Relaxed structures: Sc3Rh2In3

In Sc3Rh2In3, one Rh atom in 6 was replaced by Ru, Ag or Ir. All runs used one cell of 24 atoms, in which the atoms and the lattice relaxed.

Sc3Rh2In3 (P-62m), relaxed in r2SCAN+SOC:
{"group": "P-62m", "cell": {"a": 7.452, "c": 3.274}, "sites": [["In", "3g", 0, 0.2354, 0.5], ["Rh", "2d", "1/3", "2/3", 0.5], ["Sc", "3f", 0, 0.5788, 0]]}

Sc3Rh2In3 (P-62m), relaxed in HSE06:
{"group": "P-62m", "cell": {"a": 7.483, "c": 3.246}, "sites": [["In", "3g", 0, 0.2354, 0.5], ["Rh", "2d", "1/3", "2/3", 0.5], ["Sc", "3f", 0, 0.5781, 0]]}

Sc3Rh2In3 (P-62m), relaxed in HISS:
{"group": "P-62m", "cell": {"a": 7.475, "c": 3.23}, "sites": [["In", "3g", 0, 0.7649, 0.5], ["Rh", "2d", "1/3", "2/3", 0.5], ["Sc", "3f", 0, 0.422, 0]]}

Ru substituting for Rh in Sc3Rh2In3 (P-62m), 1 in 6, relaxed in r2SCAN:
{"group": "P-6", "cell": {"a": 7.46, "c": 9.806}, "sites": [["In", "3j", 0.2375, 0.0008, 0], ["In", "6l", 0.0006, 0.2363, 0.3338], ["Rh", "1c", "1/3", "2/3", 0], ["Rh", "2h", "1/3", "2/3", 0.3331], ["Rh", "2i", "2/3", "1/3", 0.3344], ["Ru", "1e", "2/3", "1/3", 0], ["Sc", "3k", 0.0013, 0.58, 0.5], ["Sc", "6l", 0.4224, 0.4191, 0.1659]]}

Ru substituting for Rh in Sc3Rh2In3 (P-62m), 1 in 6, relaxed in PBEsol:
{"group": "P-6", "cell": {"a": 7.402, "c": 9.71}, "sites": [["In", "3j", 0.2375, 0.0004, 0], ["In", "6l", 0.0005, 0.2367, 0.3338], ["Rh", "1c", "1/3", "2/3", 0], ["Rh", "2h", "1/3", "2/3", 0.3328], ["Rh", "2i", "2/3", "1/3", 0.3346], ["Ru", "1e", "2/3", "1/3", 0], ["Sc", "3k", 0.0015, 0.581, 0.5], ["Sc", "6l", 0.4216, 0.4182, 0.166]]}

Ru substituting for Rh in Sc3Rh2In3 (P-62m), 1 in 6, relaxed in r2SCAN+SOC:
{"group": "P-6", "cell": {"a": 7.458, "c": 9.806}, "sites": [["In", "3j", 0.2376, 0.0008, 0], ["In", "6l", 0.0007, 0.2365, 0.3338], ["Rh", "1c", "1/3", "2/3", 0], ["Rh", "2h", "1/3", "2/3", 0.3331], ["Rh", "2i", "2/3", "1/3", 0.3344], ["Ru", "1e", "2/3", "1/3", 0], ["Sc", "3k", 0.0011, 0.58, 0.5], ["Sc", "6l", 0.4224, 0.419, 0.1659]]}

Ru substituting for Rh in Sc3Rh2In3 (P-62m), 1 in 6, relaxed in HSE06:
{"group": "P-6", "cell": {"a": 7.476, "c": 9.755}, "sites": [["In", "3j", 0.2372, 0.0015, 0], ["In", "6l", 0.0008, 0.2358, 0.3338], ["Rh", "1c", "1/3", "2/3", 0], ["Rh", "2h", "1/3", "2/3", 0.3332], ["Rh", "2i", "2/3", "1/3", 0.3343], ["Ru", "1e", "2/3", "1/3", 0], ["Sc", "3k", 0.0011, 0.5791, 0.5], ["Sc", "6l", 0.4235, 0.4198, 0.1656]]}

Ru substituting for Rh in Sc3Rh2In3 (P-62m), 1 in 6, relaxed in HISS:
{"group": "P-6", "cell": {"a": 7.468, "c": 9.712}, "sites": [["In", "3j", 0.2369, 0.0021, 0], ["In", "6l", 0.0006, 0.2353, 0.3338], ["Rh", "1c", "1/3", "2/3", 0], ["Rh", "2h", "1/3", "2/3", 0.3333], ["Rh", "2i", "2/3", "1/3", 0.3342], ["Ru", "1e", "2/3", "1/3", 0], ["Sc", "3k", 0.001, 0.579, 0.5], ["Sc", "6l", 0.4234, 0.42, 0.1656]]}

Ag substituting for Rh in Sc3Rh2In3 (P-62m), 1 in 6, relaxed in r2SCAN:
{"group": "P-6", "cell": {"a": 7.434, "c": 10.066}, "sites": [["Ag", "1e", "2/3", "1/3", 0], ["In", "3j", 0.0015, 0.236, 0], ["In", "6l", 0.2375, 0.0037, 0.333], ["Rh", "1c", "1/3", "2/3", 0], ["Rh", "2h", "1/3", "2/3", 0.3401], ["Rh", "2i", "2/3", "1/3", 0.3332], ["Sc", "3k", 0.4263, 0.4184, 0.5], ["Sc", "6l", 0.0187, 0.5883, 0.1737]]}

Ag substituting for Rh in Sc3Rh2In3 (P-62m), 1 in 6, relaxed in PBEsol:
{"group": "P-6", "cell": {"a": 7.383, "c": 9.931}, "sites": [["Ag", "1e", "2/3", "1/3", 0], ["In", "3j", 0.0012, 0.2361, 0], ["In", "6l", 0.2375, 0.0032, 0.3331], ["Rh", "1c", "1/3", "2/3", 0], ["Rh", "2h", "1/3", "2/3", 0.3398], ["Rh", "2i", "2/3", "1/3", 0.3329], ["Sc", "3k", 0.4253, 0.4172, 0.5], ["Sc", "6l", 0.0175, 0.5887, 0.1731]]}

Ag substituting for Rh in Sc3Rh2In3 (P-62m), 1 in 6, relaxed in r2SCAN+SOC:
{"group": "P-6", "cell": {"a": 7.426, "c": 10.081}, "sites": [["Ag", "1e", "2/3", "1/3", 0], ["In", "3j", 0.0017, 0.2361, 0], ["In", "6l", 0.2374, 0.0038, 0.333], ["Rh", "1c", "1/3", "2/3", 0], ["Rh", "2h", "1/3", "2/3", 0.3404], ["Rh", "2i", "2/3", "1/3", 0.3331], ["Sc", "3k", 0.4263, 0.4184, 0.5], ["Sc", "6l", 0.0188, 0.5882, 0.1737]]}

Ag substituting for Rh in Sc3Rh2In3 (P-62m), 1 in 6, relaxed in HSE06:
{"group": "P-6", "cell": {"a": 7.448, "c": 10.053}, "sites": [["Ag", "1e", "2/3", "1/3", 0], ["In", "3j", 0.0021, 0.2362, 0], ["In", "6l", 0.2377, 0.0043, 0.3325], ["Rh", "1c", "1/3", "2/3", 0], ["Rh", "2h", "1/3", "2/3", 0.341], ["Rh", "2i", "2/3", "1/3", 0.3343], ["Sc", "3k", 0.4277, 0.4187, 0.5], ["Sc", "6l", 0.0209, 0.5883, 0.1744]]}

Ag substituting for Rh in Sc3Rh2In3 (P-62m), 1 in 6, relaxed in HISS:
{"group": "P-6", "cell": {"a": 7.431, "c": 10.035}, "sites": [["Ag", "1e", "2/3", "1/3", 0], ["In", "3j", 0.0023, 0.2361, 0], ["In", "6l", 0.2374, 0.0044, 0.3325], ["Rh", "1c", "1/3", "2/3", 0], ["Rh", "2h", "1/3", "2/3", 0.3411], ["Rh", "2i", "2/3", "1/3", 0.3348], ["Sc", "3k", 0.4272, 0.4192, 0.5], ["Sc", "6l", 0.0203, 0.588, 0.1745]]}

Ir substituting for Rh in Sc3Rh2In3 (P-62m), 1 in 6, relaxed in r2SCAN:
{"group": "P-6", "cell": {"a": 7.464, "c": 9.801}, "sites": [["In", "3j", 0.0018, 0.2358, 0], ["In", "6l", 0.0001, 0.2352, 0.3335], ["Ir", "1e", "2/3", "1/3", 0], ["Rh", "1c", "1/3", "2/3", 0], ["Rh", "2h", "1/3", "2/3", 0.3332], ["Rh", "2i", "2/3", "1/3", 0.3344], ["Sc", "3k", 0.0017, 0.5797, 0.5], ["Sc", "6l", 0.4224, 0.4206, 0.166]]}

Ir substituting for Rh in Sc3Rh2In3 (P-62m), 1 in 6, relaxed in PBEsol:
{"group": "P-6", "cell": {"a": 7.409, "c": 9.695}, "sites": [["In", "3j", 0.0018, 0.2362, 0], ["In", "6l", 0, 0.2357, 0.3335], ["Ir", "1e", "2/3", "1/3", 0], ["Rh", "1c", "1/3", "2/3", 0], ["Rh", "2h", "1/3", "2/3", 0.3332], ["Rh", "2i", "2/3", "1/3", 0.3342], ["Sc", "3k", 0.0016, 0.5807, 0.5], ["Sc", "6l", 0.4212, 0.4198, 0.1662]]}

Ir substituting for Rh in Sc3Rh2In3 (P-62m), 1 in 6, relaxed in r2SCAN+SOC:
{"group": "P-6", "cell": {"a": 7.465, "c": 9.791}, "sites": [["In", "3j", 0.0014, 0.236, 0], ["In", "6l", 0.0002, 0.2353, 0.3335], ["Ir", "1e", "2/3", "1/3", 0], ["Rh", "1c", "1/3", "2/3", 0], ["Rh", "2h", "1/3", "2/3", 0.3332], ["Rh", "2i", "2/3", "1/3", 0.3344], ["Sc", "3k", 0.0016, 0.5798, 0.5], ["Sc", "6l", 0.4221, 0.4205, 0.166]]}

Ir substituting for Rh in Sc3Rh2In3 (P-62m), 1 in 6, relaxed in HSE06:
{"group": "P-6", "cell": {"a": 7.491, "c": 9.72}, "sites": [["In", "3j", 0.001, 0.236, 0], ["In", "6l", 0.0002, 0.2352, 0.3336], ["Ir", "1e", "2/3", "1/3", 0], ["Rh", "1c", "1/3", "2/3", 0], ["Rh", "2h", "1/3", "2/3", 0.3334], ["Rh", "2i", "2/3", "1/3", 0.3342], ["Sc", "3k", 0.0015, 0.579, 0.5], ["Sc", "6l", 0.4228, 0.4213, 0.1659]]}

Ir substituting for Rh in Sc3Rh2In3 (P-62m), 1 in 6, relaxed in HISS:
{"group": "P-6", "cell": {"a": 7.483, "c": 9.672}, "sites": [["In", "3j", 0.0005, 0.2358, 0], ["In", "6l", 0.0002, 0.2348, 0.3338], ["Ir", "1e", "2/3", "1/3", 0], ["Rh", "1c", "1/3", "2/3", 0], ["Rh", "2h", "1/3", "2/3", 0.3334], ["Rh", "2i", "2/3", "1/3", 0.3341], ["Sc", "3k", 0.0012, 0.5788, 0.5], ["Sc", "6l", 0.4226, 0.4214, 0.1658]]}
